Relaxed structures from a DFT study of SiH3(NiPr2) adsorbed on hydroxylated hexagonal La2O3(0001), with 10.0 OH per nm²

They can include metastable forms and reference structures, such as a clean host or a free molecule. Learned potentials proposed many of the starting structures, and made any amorphous part.

A slab (C6H29La36NO60Si), relaxed in r2SCAN+rVV10 with the first 45 atoms held:
133
Lattice="11.7859 0 0 -5.893 10.2069 0 0 0 33" pbc="T T F"
O 1.963 1.134 5
O 5.891 1.134 5
O 9.82 1.134 5
O -0.001 4.536 5
O 3.927 4.536 5
O 7.856 4.536 5
O -1.966 7.938 5
O 1.963 7.938 5
O 5.891 7.938 5
La -0.001 2.267 5.603
La 3.928 2.267 5.603
La 7.856 2.267 5.603
La -1.965 5.67 5.603
La 1.963 5.67 5.603
La 5.892 5.67 5.603
La -3.93 9.072 5.603
La -0.001 9.072 5.603
La 3.928 9.072 5.603
O 3.926 0 7.106
O 7.855 0 7.106
O 11.784 0 7.106
O 1.962 3.402 7.106
O 5.891 3.402 7.106
O 9.82 3.402 7.106
O -0.002 6.805 7.106
O 3.926 6.805 7.106
O 7.855 6.805 7.106
La 1.96 1.131 8.585
La 5.888 1.131 8.585
La 9.817 1.131 8.585
La -0.005 4.533 8.585
La 3.924 4.533 8.585
La 7.853 4.533 8.585
La -1.969 7.936 8.585
La 1.96 7.936 8.585
La 5.888 7.936 8.585
O -0.004 2.265 9.241
O 3.924 2.265 9.241
O 7.853 2.265 9.241
O -1.968 5.668 9.241
O 1.96 5.668 9.241
O 5.889 5.668 9.241
O -3.933 9.07 9.241
O -0.004 9.07 9.241
O 3.924 9.07 9.241
O 5.882 1.043 11.031
O 1.891 1.159 11.033
O 9.885 1.176 11.044
O 5.883 7.931 10.958
O 3.966 4.573 11.101
O 7.784 4.569 11.075
O -1.91 7.887 11.123
O 1.938 7.912 11.116
O 0.006 4.56 11.27
La 3.896 2.22 11.669
La 7.865 2.228 11.685
La -2.06 5.631 11.744
La 5.888 5.776 11.72
La -3.971 9.079 11.741
La 0.004 9.064 11.666
La -0.002 2.238 11.811
La 2.046 5.66 11.756
La 3.989 9.11 11.754
O 5.841 2.824 13.178
O 6.007 9.864 13.195
O 2.47 3.179 13.329
O 9.229 3.272 13.322
O -4.034 7.142 13.289
O 4.025 7.273 13.305
O 3.657 0.173 13.419
O 8.125 0.288 13.45
H 5.882 3.696 13.655
O 0.063 8.687 14.032
O -1.647 5.876 14.102
O 5.86 5.204 14.217
O 1.743 5.827 14.151
O -0.078 2.328 14.36
La 5.869 0.826 14.672
La 1.953 1.306 14.746
La 5.888 7.798 14.709
La 3.696 4.588 14.848
La 8.078 4.729 14.799
La 9.645 1.431 14.885
La -2.005 8.012 14.912
La 2.095 7.964 14.998
La 0.001 4.616 15.127
O 4.179 2.273 15.716
O 7.4 2.496 15.674
O 4.197 9.368 15.745
O -4.165 9.362 15.84
O 3.966 6.539 16.224
O -3.823 6.662 16.293
O 0.071 6.866 16.277
O 1.854 3.562 16.368
O -1.93 3.696 16.357
O -1.2 9.662 16.546
H 7.523 2.262 16.601
O 1.335 9.948 16.594
H 4.097 2.284 16.674
H -4.077 8.881 16.67
H 4.418 9.336 16.701
H 0.411 9.672 16.867
H 3.863 6.825 17.136
H 7.968 6.541 17.247
H 0.033 7.149 17.195
H -1.784 10.112 17.159
H 1.928 3.522 17.325
H 9.632 3.58 17.283
H -0.717 1.809 17.447
H 0.437 0.454 17.481
H 8.91 1.018 17.457
H 2.385 8.345 17.833
H 5.979 7.688 17.957
Si 2.506 9.871 17.982
C -0.09 1.191 18.094
H 0.65 1.864 18.541
N 4.164 9.59 18.693
H 3.735 7.601 18.96
C 5.856 7.797 19.038
H 7.46 0.034 19.093
C 10.885 0.5 19.193
H 9.382 2.062 19.409
C 4.456 8.321 19.366
H 6.638 8.469 19.405
H 6.023 6.818 19.496
H 11.626 0.063 19.871
C 10.111 1.529 20.022
H -0.99 2.264 20.453
H 9.569 1.046 20.836
C 4.214 8.348 20.879
H 3.198 8.682 21.093
H 4.347 7.352 21.308
H 4.91 9.019 21.389

A slab (C6H29La36NO60Si), relaxed in r2SCAN+rVV10 with the first 45 atoms held:
133
Lattice="11.7859 0 0 -5.893 10.2069 0 0 0 33" pbc="T T F"
O 1.963 1.134 5
O 5.891 1.134 5
O 9.82 1.134 5
O -0.001 4.536 5
O 3.927 4.536 5
O 7.856 4.536 5
O -1.966 7.938 5
O 1.963 7.938 5
O 5.891 7.938 5
La -0.001 2.267 5.603
La 3.928 2.267 5.603
La 7.856 2.267 5.603
La -1.965 5.67 5.603
La 1.963 5.67 5.603
La 5.892 5.67 5.603
La -3.93 9.072 5.603
La -0.001 9.072 5.603
La 3.928 9.072 5.603
O 3.926 0 7.106
O 7.855 0 7.106
O 11.784 0 7.106
O 1.962 3.402 7.106
O 5.891 3.402 7.106
O 9.82 3.402 7.106
O -0.002 6.805 7.106
O 3.926 6.805 7.106
O 7.855 6.805 7.106
La 1.96 1.131 8.585
La 5.888 1.131 8.585
La 9.817 1.131 8.585
La -0.005 4.533 8.585
La 3.924 4.533 8.585
La 7.853 4.533 8.585
La -1.969 7.936 8.585
La 1.96 7.936 8.585
La 5.888 7.936 8.585
O -0.004 2.265 9.241
O 3.924 2.265 9.241
O 7.853 2.265 9.241
O -1.968 5.668 9.241
O 1.96 5.668 9.241
O 5.889 5.668 9.241
O -3.933 9.07 9.241
O -0.004 9.07 9.241
O 3.924 9.07 9.241
O 5.896 1.044 11.026
O 1.896 1.175 11.03
O 9.877 1.174 11.033
O 5.89 7.926 10.954
O 3.986 4.572 11.089
O 7.801 4.566 11.095
O -1.931 7.9 11.132
O 1.907 7.894 11.123
O -0.006 4.554 11.273
La 3.908 2.221 11.679
La 7.875 2.222 11.68
La 2.044 5.639 11.738
La 5.892 5.778 11.715
La -4.002 9.113 11.745
La -0.008 9.069 11.666
La 3.977 9.102 11.738
La -0.001 2.218 11.836
La -2.049 5.639 11.75
O 5.838 9.919 13.123
O 5.896 2.8 13.19
O 2.523 3.23 13.328
O 9.294 3.215 13.323
O -4.026 7.247 13.307
O 4.007 7.189 13.285
O 3.656 0.246 13.419
O 8.152 0.167 13.462
H 5.898 3.672 13.663
O -0.013 8.692 14.044
O -1.701 5.85 14.139
O 1.662 5.876 14.121
O 5.918 5.21 14.204
O 0.04 2.349 14.409
La 5.859 0.817 14.72
La 5.877 7.782 14.727
La 9.778 1.357 14.805
La 8.091 4.637 14.84
La 3.708 4.704 14.79
La 2.122 1.411 14.88
La -2.105 8.021 14.883
La 2.089 8.008 14.877
La -0.002 4.632 15.142
O 7.539 2.34 15.674
O 4.355 2.52 15.704
O -4.395 9.418 15.739
O 4.126 9.331 15.757
O 3.937 6.571 16.227
O 7.912 6.642 16.231
O -0.006 7.024 16.327
O 1.893 3.646 16.382
O -1.9 3.689 16.39
O -1.753 9.994 16.364
H 7.677 2.13 16.607
H 4.26 2.324 16.642
H -3.943 9.313 16.584
H 4.315 9.29 16.719
O 1.108 9.782 16.696
H 0.489 9.034 16.808
H 3.799 6.92 17.112
H 7.854 6.691 17.189
H -1.376 10.057 17.246
H 9.676 3.557 17.317
H 2.149 3.682 17.307
H 0.045 6.926 17.284
H 0.244 0.413 17.492
H 8.663 0.883 17.539
H -0.954 1.723 17.485
H 2.282 8.21 17.862
H 5.933 7.737 17.954
C -0.287 1.134 18.118
Si 2.352 9.726 18.074
H 0.438 1.839 18.536
N 4.03 9.494 18.743
H 3.686 7.482 18.973
C 5.799 7.765 19.038
C 10.731 0.423 19.234
H 1.42 10.016 19.214
H 5.989 6.763 19.432
C 4.38 8.225 19.387
H 9.192 1.946 19.48
H 6.557 8.434 19.456
H 11.494 0.004 19.897
C 9.944 1.427 20.079
H -1.17 2.178 20.504
H 9.426 0.926 20.898
C 4.153 8.213 20.901
H 3.124 8.496 21.133
H 4.338 7.218 21.312
H 4.821 8.909 21.415

A slab (C6H29La36NO60Si), relaxed in r2SCAN+rVV10 with the first 45 atoms held:
133
Lattice="11.7859 0 0 -5.893 10.2069 0 0 0 33" pbc="T T F"
O 1.963 1.134 5
O 5.891 1.134 5
O 9.82 1.134 5
O -0.001 4.536 5
O 3.927 4.536 5
O 7.856 4.536 5
O -1.966 7.938 5
O 1.963 7.938 5
O 5.891 7.938 5
La -0.001 2.267 5.603
La 3.928 2.267 5.603
La 7.856 2.267 5.603
La -1.965 5.67 5.603
La 1.963 5.67 5.603
La 5.892 5.67 5.603
La -3.93 9.072 5.603
La -0.001 9.072 5.603
La 3.928 9.072 5.603
O 3.926 0 7.106
O 7.855 0 7.106
O 11.784 0 7.106
O 1.962 3.402 7.106
O 5.891 3.402 7.106
O 9.82 3.402 7.106
O -0.002 6.805 7.106
O 3.926 6.805 7.106
O 7.855 6.805 7.106
La 1.96 1.131 8.585
La 5.888 1.131 8.585
La 9.817 1.131 8.585
La -0.005 4.533 8.585
La 3.924 4.533 8.585
La 7.853 4.533 8.585
La -1.969 7.936 8.585
La 1.96 7.936 8.585
La 5.888 7.936 8.585
O -0.004 2.265 9.241
O 3.924 2.265 9.241
O 7.853 2.265 9.241
O -1.968 5.668 9.241
O 1.96 5.668 9.241
O 5.889 5.668 9.241
O -3.933 9.07 9.241
O -0.004 9.07 9.241
O 3.924 9.07 9.241
O 5.889 1.028 11.03
O 1.9 1.178 11.034
O 9.878 1.178 11.028
O 5.899 7.933 10.951
O 3.981 4.586 11.078
O 7.789 4.568 11.086
O -1.934 7.896 11.133
O 1.914 7.885 11.152
O -0.006 4.564 11.266
La 3.915 2.237 11.669
La 7.859 2.221 11.663
La 5.888 5.785 11.734
La -0.011 9.05 11.677
La 3.996 9.107 11.719
La 0.002 2.233 11.803
La -2.064 5.634 11.758
La 2.043 5.622 11.77
La -3.993 9.109 11.752
O 5.899 2.81 13.168
O 5.86 9.936 13.153
O 9.229 3.206 13.324
O 2.536 3.275 13.308
O 4.035 7.208 13.281
O -4.062 7.252 13.315
O 8.153 0.13 13.413
O 3.678 0.251 13.399
H 5.868 3.676 13.653
O -1.755 5.801 14.122
O 0 8.608 14.084
O 5.891 5.194 14.226
O 1.657 5.891 14.21
O 0.025 2.392 14.338
La 5.829 0.79 14.658
La 2.077 1.421 14.808
La 9.775 1.376 14.754
La 5.906 7.794 14.779
La 2.195 8.07 14.764
La 8.05 4.589 14.871
La 3.692 4.697 14.868
La -2.109 7.983 14.943
La -0.046 4.636 15.185
O 7.509 2.281 15.692
O 4.294 2.452 15.661
O -4.287 9.432 15.782
O 4.188 9.411 15.784
O 4.022 6.628 16.225
O 7.845 6.608 16.249
H 1.435 9.97 16.306
O -1.886 3.515 16.371
O 1.852 3.585 16.377
O -1.483 9.92 16.377
H 7.602 2.007 16.623
H 4.275 2.164 16.581
O -0.621 6.698 16.604
H 4.083 9.256 16.734
H -3.917 9.368 16.67
H 3.598 6.922 17.04
H 0.701 7.522 17.117
H 7.762 6.68 17.204
H -1.013 9.774 17.213
H 9.613 3.312 17.265
H 2.106 3.542 17.302
O 1.595 7.943 17.305
H -1.11 6.472 17.401
Si 1.668 9.61 17.833
H 7.742 0.956 17.963
H 5.844 2.054 18.214
H 3.102 9.392 18.282
H 4.283 1.27 18.541
H -2.057 8.385 18.528
C 5.192 1.669 19
H 0.219 7.533 18.965
N 0.347 9.593 18.998
C -1.692 8.253 19.549
C -0.163 8.338 19.588
H 4.915 2.504 19.65
C 5.894 0.579 19.809
H -2.026 7.279 19.917
H 7.8 1.617 19.958
H -2.165 9.013 20.177
H 5.159 0.236 20.543
C 7.063 1.153 20.614
C 0.367 8.073 20.999
H 1.458 8.086 21.003
H 7.562 0.37 21.185
H 6.701 1.91 21.315
H 0.035 7.092 21.346
H 0.012 8.812 21.72

A slab (C6H29La36NO60Si), relaxed in r2SCAN+rVV10 with the first 45 atoms held:
133
Lattice="11.7859 0 0 -5.893 10.2069 0 0 0 33" pbc="T T F"
O 1.963 1.134 5
O 5.891 1.134 5
O 9.82 1.134 5
O -0.001 4.536 5
O 3.927 4.536 5
O 7.856 4.536 5
O -1.966 7.938 5
O 1.963 7.938 5
O 5.891 7.938 5
La -0.001 2.267 5.603
La 3.928 2.267 5.603
La 7.856 2.267 5.603
La -1.965 5.67 5.603
La 1.963 5.67 5.603
La 5.892 5.67 5.603
La -3.93 9.072 5.603
La -0.001 9.072 5.603
La 3.928 9.072 5.603
O 3.926 0 7.106
O 7.855 0 7.106
O 11.784 0 7.106
O 1.962 3.402 7.106
O 5.891 3.402 7.106
O 9.82 3.402 7.106
O -0.002 6.805 7.106
O 3.926 6.805 7.106
O 7.855 6.805 7.106
La 1.96 1.131 8.585
La 5.888 1.131 8.585
La 9.817 1.131 8.585
La -0.005 4.533 8.585
La 3.924 4.533 8.585
La 7.853 4.533 8.585
La -1.969 7.936 8.585
La 1.96 7.936 8.585
La 5.888 7.936 8.585
O -0.004 2.265 9.241
O 3.924 2.265 9.241
O 7.853 2.265 9.241
O -1.968 5.668 9.241
O 1.96 5.668 9.241
O 5.889 5.668 9.241
O -3.933 9.07 9.241
O -0.004 9.07 9.241
O 3.924 9.07 9.241
O 1.886 1.147 11.034
O 5.871 1.057 11.01
O 9.893 1.184 11.049
O 5.885 7.934 10.963
O 3.968 4.567 11.118
O 7.779 4.567 11.08
O -1.896 7.87 11.115
O 1.946 7.92 11.132
O -0.007 4.554 11.239
La 3.89 2.213 11.678
La 7.847 2.215 11.696
La 2.031 5.65 11.739
La 5.887 5.777 11.732
La -3.942 9.051 11.725
La 0.001 9.087 11.669
La 3.99 9.118 11.744
La 0.006 2.257 11.799
La -2.066 5.627 11.753
O 5.805 2.781 13.23
O 2.4 3.158 13.302
O -4.011 7.098 13.296
O 4.059 7.295 13.303
O -5.671 9.864 13.251
O 3.634 0.105 13.376
O 8.145 0.269 13.396
O 9.165 3.263 13.355
H 5.884 3.658 13.687
O 0.054 8.71 14.011
O -1.609 5.847 14.121
O 1.735 5.824 14.103
O 5.857 5.199 14.238
O -0.122 2.341 14.388
La 1.861 1.152 14.62
La 5.905 7.785 14.735
La 5.846 0.803 14.812
La 3.673 4.551 14.817
La 8.079 4.753 14.816
La 9.574 1.446 14.905
La -1.962 7.995 14.924
La 2.115 8.006 14.884
La 0.04 4.611 15.167
O 3.975 2.21 15.695
O 7.336 2.558 15.744
O 4.343 9.441 15.712
O -4.097 9.327 15.884
O 3.935 6.615 16.192
O 0.107 6.89 16.28
O -1.927 3.662 16.392
O -3.807 6.658 16.354
O 1.706 9.962 16.379
H 3.712 2.319 16.617
O 1.997 3.975 16.597
H 3.876 9.356 16.552
O -1.138 9.655 16.569
H 7.46 2.339 16.674
H -4.032 8.76 16.66
H 0.325 1.686 17.021
H 1.013 9.808 17.035
H -1.861 10.113 17.009
H -0.012 7.361 17.111
H 3.919 6.599 17.152
H -2.086 3.666 17.339
H -3.733 6.516 17.301
H 1.984 4.523 17.387
H 5.776 9.663 17.712
H 2.459 1.524 18.136
Si 0.998 1.782 18.343
H 3.945 8.289 18.65
H 6.34 7.485 18.679
C 5.7 9.553 18.799
H 3.577 10.014 18.751
H 0.844 3.118 18.966
H -4.122 8.636 18.951
C 4.242 9.23 19.12
C 6.626 8.403 19.202
N 0.218 0.636 19.363
H 4.08 9.121 20.196
H 6.578 8.199 20.275
C 0.194 0.763 20.827
H 9.958 1.535 20.898
H -0.58 2.785 20.922
H 2.303 0.323 21.088
H 1.928 2.05 21.057
H 5.783 9.997 21.225
C -0.841 1.789 21.285
C 1.575 1.074 21.4
H -0.894 1.831 22.376
H 1.548 1.1 22.492
